Relaxed surfaces of K3Ca2RuO6 (C2/m)

Miller indices refer to the conventional cell with roughly a = 5.9 Å, b = 10.1 Å, c = 6.4 Å, beta = 107.8°. A slab's termination, or an adsorbate's site, needn't be the most stable one. Unless it was free, the lattice is the bulk crystal's, which may come from another functional.

A (001) slab (8 Ca, 12 K, 24 O and 4 Ru atoms, net moment 0.4 μB), relaxed in r2SCAN:
48
Lattice="5.7825 0 0 0 10.006 0 0 0 27.6839" pbc="T T F"
K 2.941 4.944 7.87
K 3.744 0.279 8.04
K 0.95 8.167 8.087
O 1.673 0.031 9.647
O 4.941 1.491 9.722
O 2.029 6.512 9.707
O 4.919 8.67 9.655
O 2.084 3.681 9.768
O 4.478 5.112 9.768
Ca 5.764 3.42 10.646
Ru 5.78 0.086 10.8
Ca 2.86 1.771 10.779
Ca 5.739 6.717 10.801
Ca 2.899 8.384 10.823
Ru 2.865 5.083 10.899
O 4.123 0.076 11.915
O 0.834 1.518 11.888
O 0.82 8.632 11.898
O 3.717 3.637 11.964
O 1.183 5.082 11.963
O 3.7 6.542 11.997
K 1.898 0.067 13.827
K 4.818 1.783 13.792
K 1.882 3.388 13.841
K 4.825 8.391 13.843
K 4.81 5.07 13.857
K 1.89 6.786 13.892
O 5.525 0.079 15.721
O 3.007 1.539 15.687
O 2.991 8.64 15.72
O 0.105 3.629 15.786
O 2.585 5.079 15.769
O 0.091 6.521 15.795
Ru 3.842 0.08 16.785
Ca 0.969 1.714 16.883
Ca 3.809 3.381 16.861
Ru 0.927 5.089 16.884
Ca 3.848 6.774 16.904
Ca 0.944 8.423 17.038
O 2.229 0.109 17.916
O 4.624 8.684 17.916
O 4.678 1.508 17.977
O 1.789 3.667 18.028
O 5.035 5.034 18.037
O 1.766 6.494 17.961
K 5.758 3.164 19.597
K 2.963 5.282 19.644
K 3.767 9.947 19.814

A (001) slab with Cl added as an adsorbate (8 Ca, 1 Cl, 12 K, 24 O and 4 Ru atoms, net moment 0.2 μB), relaxed in r2SCAN with the first 33 atoms held:
49
Lattice="5.7825 0 0 0 10.006 0 0 0 27.6839" pbc="T T F"
K 2.941 4.944 6.62
K 3.744 0.279 6.79
K 0.95 8.167 6.837
O 1.673 0.031 8.397
O 4.919 8.67 8.405
O 4.941 1.491 8.472
O 2.084 3.681 8.518
O 4.478 5.112 8.518
O 2.029 6.512 8.457
Ca 5.764 3.42 9.396
Ca 2.86 1.771 9.529
Ru 5.78 0.086 9.55
Ru 2.865 5.083 9.649
Ca 5.739 6.717 9.551
Ca 2.899 8.384 9.573
O 0.834 1.518 10.638
O 0.82 8.632 10.648
O 4.123 0.076 10.665
O 3.717 3.637 10.714
O 1.183 5.082 10.713
O 3.7 6.542 10.747
K 4.818 1.783 12.542
K 1.898 0.067 12.577
K 1.882 3.388 12.591
K 4.81 5.07 12.607
K 1.89 6.786 12.642
K 4.825 8.391 12.593
O 3.007 1.539 14.437
O 5.525 0.079 14.471
O 0.105 3.629 14.536
O 2.585 5.079 14.519
O 0.091 6.521 14.545
O 2.991 8.64 14.47
Ru 3.849 0.086 15.548
Ca 0.964 1.735 15.647
Ru 0.927 5.08 15.648
Ca 3.822 3.388 15.665
Ca 3.843 6.766 15.672
Ca 0.941 8.42 15.784
O 2.243 0.112 16.622
O 4.683 1.486 16.667
O 1.755 3.688 16.72
O 1.764 6.472 16.693
O 4.612 8.716 16.659
O 5.075 5.039 16.754
K 2.971 5.243 18.535
K 0.116 3.069 18.646
K 3.683 0.125 18.685
Cl 3.068 2.74 20.128
